Relaxed crystal structures

TlBaGaTe5 (I4/mcm), relaxed in r2SCAN+rVV10:
{"group": "I4/mcm", "cell": {"a": 8.338, "c": 15.376}, "sites": [["Ba", "4a", 0, 0, 0.25], ["Tl", "4c", 0, 0, 0], ["Ga", "4b", 0, 0.5, 0.25], ["Te", "4d", 0, 0.5, 0], ["Te", "16l", 0.1768, 0.6768, 0.1406]]}

In5Ga3Te20 (I-4), relaxed in r2SCAN+rVV10:
{"group": "I-4", "cell": {"a": 11.391, "c": 14.37}, "sites": [["In", "2a", 0, 0, 0], ["Ga", "2b", 0, 0, 0.5], ["Ga", "2c", 0, 0.5, 0.25], ["Ga", "2d", 0, 0.5, 0.75], ["In", "4e", 0, 0, 0.2526], ["In", "4f", 0, 0.5, 0.0012], ["Te", "8g", 0.75, 0.7482, 0.8734], ["Te", "8g", 0.0093, 0.811, 0.8737], ["Te", "8g", 0.008, 0.8177, 0.3847], ["Te", "8g", 0.0071, 0.3181, 0.1338], ["Te", "8g", 0.008, 0.3191, 0.6324]]}

In6Ga4Te25 (I-4), relaxed in r2SCAN+rVV10:
{"group": "I-4", "cell": {"a": 17.982, "c": 7.177}, "sites": [["In", "2a", 0, 0, 0], ["In", "2b", 0, 0, 0.5], ["Ga", "8g", 0.4001, 0.8, -0.0034], ["In", "8g", 0.3995, 0.8006, 0.4975], ["Te", "2c", 0, 0.5, 0.25], ["Te", "8g", 0.9006, 0.7987, 0.7482], ["Te", "8g", 0.0447, 0.8881, 0.7497], ["Te", "8g", 0.4406, 0.6929, 0.762], ["Te", "8g", 0.3585, 0.9077, 0.7651], ["Te", "8g", 0.2924, 0.7594, 0.2301], ["Te", "8g", 0.5071, 0.8418, 0.2311]]}

In6Ga4Te25 (C2/m), relaxed in r2SCAN+rVV10:
{"group": "C2/m", "cell": {"a": 13.55, "b": 21.347, "c": 9.958, "beta": 125.11}, "sites": [["In", "4i", 0.3832, 0, 0.6023], ["In", "8j", 0.1146, 0.1014, 0.3985], ["Ga", "8j", 0.125, 0.2999, 0.4059], ["Te", "2a", 0, 0, 0], ["Te", "4g", 0, 0.201, 0], ["Te", "4g", 0, 0.3988, 0], ["Te", "4i", 0.1788, 0, 0.6198], ["Te", "4i", 0.3974, 0, 0.1028], ["Te", "8j", 0.0854, 0.2995, 0.872], ["Te", "8j", 0.1043, 0.1007, 0.8986], ["Te", "8j", 0.1771, 0.396, 0.6104], ["Te", "8j", 0.186, 0.2048, 0.6166]]}

In6Ga4Te25 (P4/m), relaxed in r2SCAN+rVV10:
{"group": "P4/m", "cell": {"a": 8.058, "c": 35.828}, "sites": [["Ga", "4i", 0, 0.5, 0.0478], ["Ga", "4i", 0, 0.5, 0.1439], ["In", "4i", 0, 0.5, 0.2434], ["In", "4i", 0, 0.5, 0.3458], ["In", "4i", 0, 0.5, 0.4486], ["Te", "1a", 0, 0, 0], ["Te", "2h", 0.5, 0.5, 0.0956], ["Te", "2g", 0, 0, 0.1909], ["Te", "2h", 0.5, 0.5, 0.2944], ["Te", "2g", 0, 0, 0.3972], ["Te", "1d", 0.5, 0.5, 0.5], ["Te", "4j", 0.1831, 0.3294, 0], ["Te", "8l", 0.6826, 0.8299, 0.0957], ["Te", "8l", 0.1894, 0.3257, 0.1902], ["Te", "8l", 0.6973, 0.8206, 0.2945], ["Te", "8l", 0.1968, 0.321, 0.3972], ["Te", "4k", 0.6968, 0.821, 0.5]]}
